Relaxed surfaces of CuCo3BeSi3 (R3)

Miller indices refer to the conventional cell with roughly a = 6.1 Å, c = 7.6 Å. A slab's termination, or an adsorbate's site, needn't be the most stable one. Unless it was free, the lattice is the bulk crystal's, which may come from another functional.

A (10-11) slab (3 Be, 9 Co, 3 Cu and 9 Si atoms), relaxed in r2SCAN with the first 8 atoms held:
24
Lattice="4.378 0 0 -0.0318 4.3779 0 0 0 26.0753" pbc="T T F"
Cu -0.017 4.363 11.448
Si 3.39 2.301 11.465
Co 1.191 2.161 12.34
Si 2.07 0.01 12.434
Co 3.462 3.181 13.617
Si 4.351 0.988 13.763
Be 1.322 3.034 14.474
Co 2.194 0.9 14.627
Cu 0.003 4.276 7.122
Si 3.46 2.092 7.16
Co 1.279 2.128 7.937
Si 2.12 4.343 7.997
Co 3.499 3.122 9.287
Si 0.021 0.945 9.374
Be 1.359 3.013 10.081
Co 2.228 0.866 10.239
Cu 0.008 0.023 15.839
Si 3.367 2.317 15.874
Co 1.143 2.206 16.692
Si 2.083 0.064 16.781
Co 3.468 3.2 17.972
Si 0.042 0.984 18.445
Co 2.23 1.057 18.742
Be 1.301 3.258 18.655

A (01-12) slab (4 Be, 12 Co, 4 Cu and 12 Si atoms), relaxed in r2SCAN with the first 12 atoms held:
32
Lattice="4.378 0 0 0 6.1689 0 0 0 26.1004" pbc="T T F"
Co 1.159 0.9 10.694
Si 4.319 5.232 10.864
Co 2.162 4.557 11.411
Cu 4.329 3.084 11.628
Co 3.43 0.712 12.317
Si 2.006 2.402 12.34
Be 1.29 0 12.817
Si 3.326 4.704 13.284
Co 1.127 3.984 13.8
Si 4.288 2.148 13.971
Co 2.13 1.473 14.517
Cu 4.297 0 14.735
Si 3.402 4.193 7.039
Co 1.242 3.965 7.674
Si 0.068 2.118 7.859
Co 2.256 1.525 8.327
Cu 4.332 6.058 8.337
Si 2.055 5.521 9.151
Co 3.456 3.771 9.305
Be 1.343 3.087 9.744
Si 3.37 1.569 10.182
Co 3.402 3.811 15.422
Si 1.974 5.484 15.486
Be 1.232 3.114 15.948
Si 3.312 1.687 16.373
Co 1.068 0.926 16.809
Si 4.282 5.156 17.19
Co 2.109 4.573 17.685
Cu 4.324 3.043 18.012
Co 3.338 0.681 18.335
Si 2.067 2.45 18.537
Be 1.249 0.175 18.772

A (2-1-13) slab (6 Be, 18 Co, 6 Cu and 18 Si atoms), relaxed in r2SCAN with the first 16 atoms held:
48
Lattice="4.378 0 0 0.0318 9.761 0 0 0 24.5173" pbc="T T F"
Co 0.948 8.338 10.997
Si 0.059 3.591 11.058
Cu 0.049 5.87 11.099
Si 1.02 0.949 11.22
Be 3.088 9.172 11.244
Co 2.216 4.405 11.362
Co 3.219 1.795 11.481
Si 2.372 6.743 11.557
Co 0.948 2.49 12.96
Si 0.09 7.504 13.022
Cu 0.049 0.022 13.062
Be 3.088 3.324 13.208
Si 1.052 4.862 13.184
Co 2.248 8.317 13.325
Co 3.251 5.708 13.445
Si 2.372 0.895 13.52
Cu 0.037 7.826 7.117
Co 0.772 0.58 7.206
Si 0.986 2.955 7.196
Si 4.376 5.501 7.155
Be 2.798 1.418 7.503
Co 2.177 6.302 7.456
Si 2.297 8.681 7.478
Co 3.152 3.685 7.612
Cu 0.024 1.975 9.14
Co 0.938 4.439 9.056
Si 0.031 9.416 9.088
Si 1 6.817 9.222
Be 3.063 5.262 9.271
Co 2.172 0.455 9.416
Co 3.19 7.648 9.533
Si 2.323 2.812 9.597
Co 0.963 6.403 14.917
Si 0.095 1.683 14.965
Cu 0.083 3.954 15.028
Be 3.142 7.235 15.179
Si 1.072 8.72 15.166
Co 2.243 2.491 15.277
Co 3.297 9.617 15.384
Si 2.388 4.818 15.526
Co 1.011 0.578 16.755
Be 3.16 1.381 17.028
Si 0.138 5.586 17.035
Cu 0.089 7.901 17.12
Si 1.031 2.833 17.246
Co 2.301 6.442 17.153
Co 3.281 3.709 17.259
Si 2.357 8.711 17.428

A (02-21) slab (5 Be, 15 Co, 5 Cu and 15 Si atoms), relaxed in r2SCAN with the first 16 atoms held:
40
Lattice="6.1689 0 0 -3.0845 5.3944 0 0 0 26.4275" pbc="T T F"
Co 3.984 2.029 10.949
Cu 0 3.555 11.017
Co -2.373 4.687 11.063
Si 1.619 5.328 11.793
Co 1.473 1.622 12.113
Si -0.682 2.285 12.783
Be 3.084 3.145 12.76
Si -0.937 4.938 12.908
Co 0.9 3.845 13.47
Cu 3.084 5.37 13.539
Co 3.796 1.108 13.584
Si 1.619 1.749 14.315
Co -1.612 3.438 14.634
Si 2.402 4.1 15.304
Be 0 4.96 15.282
Si 5.232 1.359 15.43
Co -1.664 3.34 7.251
Si 2.427 4.021 7.72
Si 5.294 1.35 7.788
Be -0.152 4.78 7.986
Cu 2.915 1.635 8.189
Co 0.831 0.16 8.533
Co 0.705 2.853 8.568
Si -1.535 3.421 9.329
Co 1.465 5.207 9.566
Si 2.391 0.525 10.173
Be -0.032 1.311 10.266
Si 2.154 3.11 10.329
Co 0.893 0.271 15.976
Cu 3.05 1.731 16.117
Co 0.72 2.934 16.087
Si -1.421 3.61 16.794
Co 1.496 5.283 17.209
Be 0.096 1.467 17.642
Si 2.104 3.217 17.98
Si 2.526 0.523 18.14
Co 4.034 2.164 18.415
Co -2.41 4.781 18.45
Cu -0.105 3.584 18.649
Si 5.276 0.627 19.414

A (21-31) slab (6 Be, 18 Co, 6 Cu and 18 Si atoms), relaxed in r2SCAN with the first 16 atoms held:
48
Lattice="4.378 0 0 0.0955 9.8176 0 0 0 24.6283" pbc="T T F"
Be 3.024 2.078 10.994
Co 2.216 7.148 10.974
Si 2.34 4.789 11.173
Co 3.251 9.597 11.181
Si 4.437 6.417 11.443
Co 0.884 1.38 11.513
Cu 4.395 3.899 11.597
Si 1.052 8.881 11.702
Co 2.184 3.23 12.927
Be 3.088 7.977 12.946
Si 2.308 0.871 13.125
Co 3.219 5.679 13.133
Si 0.027 2.499 13.396
Co 0.948 7.279 13.465
Cu 4.459 9.798 13.549
Si 1.02 4.962 13.654
Si 1.147 7.18 7.018
Si 2.163 2.928 7.342
Co 2.088 5.18 7.308
Co 3.319 7.532 7.37
Be 3.214 9.761 7.386
Si 4.254 5.202 7.513
Cu 4.339 1.93 7.635
Co 0.985 9.263 7.691
Co 2.167 1.271 8.964
Co 3.199 3.75 9.228
Be 2.934 6.066 9.162
Si 2.395 8.596 9.229
Si 4.373 0.526 9.485
Co 0.88 5.277 9.624
Cu 0.148 7.753 9.574
Si 0.972 3.001 9.696
Co 2.263 9.136 14.849
Be 3.044 4.032 14.933
Co 3.191 1.762 15.08
Si 2.324 6.75 15.104
Si 0.095 8.36 15.342
Co 0.909 3.365 15.388
Cu 4.387 5.84 15.519
Si 1.002 1.06 15.66
Be 3.11 0.077 16.79
Co 2.138 5.17 16.849
Co 3.183 7.624 16.976
Si 2.303 2.826 17.109
Co 1.002 9.215 17.177
Si 4.33 4.361 17.298
Cu 4.392 1.928 17.509
Si 0.983 7.009 17.563
